Relaxed structures: Si0.9375Ge0.0625/Si0.25Ge0.75 on Si0.625Ge0.375(001)

Each layer is strained to the substrate's lattice, and an alloy is one quasirandom cell.

A superlattice of the two layers (Ge40Si56), relaxed in r2SCAN:
96
Lattice="7.798 0 0 0 7.798 0 0 0 33.0981" pbc="T T T"
Si 3.904 0.021 0.696
Si 3.905 3.877 0.692
Si 7.792 3.9 0.71
Si 7.794 7.797 0.716
Si 5.842 0.005 2.046
Si 1.955 3.9 2.027
Si 5.844 3.894 2.046
Si 1.956 7.797 2.035
Si 5.848 1.949 3.388
Si 1.95 1.955 3.369
Si 1.954 5.844 3.372
Si 5.845 5.849 3.381
Si 0.007 1.954 4.712
Si 3.893 1.954 4.72
Si 0.005 5.844 4.713
Si 3.895 5.844 4.721
Si 0.026 0.004 6.038
Si 3.874 0 6.048
Si 0.002 3.895 6.06
Si 3.898 3.899 6.07
Si 1.945 0.004 7.406
Ge 5.854 0.004 7.405
Si 1.945 3.896 7.407
Si 5.853 3.895 7.407
Si 1.925 5.848 8.735
Si 1.949 1.951 8.756
Si 5.85 1.974 8.778
Si 5.873 5.824 8.757
Si 0.005 1.954 10.107
Si 3.895 1.954 10.108
Si 0.005 5.844 10.106
Ge 3.894 5.844 10.107
Si 0.001 0.001 11.444
Si 3.899 0.025 11.465
Si 0.006 3.898 11.453
Si 3.893 3.875 11.476
Si 1.946 0.007 12.796
Si 5.853 0.005 12.79
Si 1.945 3.893 12.808
Si 5.853 3.895 12.794
Si 5.854 1.948 14.135
Si 1.946 5.852 14.134
Si 5.852 5.85 14.127
Si 1.944 1.947 14.151
Si 3.907 1.948 15.471
Si 7.79 1.946 15.477
Si 3.901 5.851 15.461
Si 7.796 5.853 15.472
Ge 3.905 3.904 16.849
Ge 7.792 3.898 16.85
Ge 7.791 0.002 16.866
Ge 3.907 7.794 16.855
Ge 1.953 0.008 18.293
Ge 1.947 3.892 18.282
Ge 5.851 3.921 18.304
Ge 5.845 7.777 18.324
Ge 1.971 1.955 19.74
Ge 5.826 1.961 19.739
Ge 1.943 5.844 19.704
Si 5.853 5.838 19.712
Si 3.901 1.981 21.139
Ge 3.921 5.815 21.104
Ge 7.774 5.842 21.131
Ge 7.796 1.954 21.172
Ge 3.906 0.017 22.491
Si 0.016 3.913 22.545
Si 3.881 3.883 22.516
Si 7.788 7.783 22.523
Si 1.956 3.905 23.876
Ge 5.84 3.927 23.904
Ge 1.93 7.791 23.897
Ge 5.865 7.767 23.928
Ge 1.946 1.981 25.294
Ge 5.852 1.954 25.318
Ge 1.976 5.816 25.312
Si 5.823 5.842 25.335
Ge 0 1.959 26.744
Ge 3.898 1.954 26.736
Si 3.921 5.843 26.706
Ge 7.775 5.838 26.714
Ge 3.909 3.935 28.137
Ge 3.903 7.76 28.125
Ge 7.789 3.905 28.174
Ge 7.795 7.792 28.159
Ge 1.959 3.906 29.577
Ge 5.839 3.927 29.609
Ge 1.961 7.792 29.573
Ge 5.838 7.77 29.597
Ge 1.985 1.949 31.013
Ge 5.814 1.947 31.019
Ge 1.952 5.85 31.01
Si 5.846 5.851 31.008
Ge 0 1.948 32.429
Si 3.9 1.948 32.439
Ge 3.927 5.847 32.42
Ge 7.769 5.851 32.421
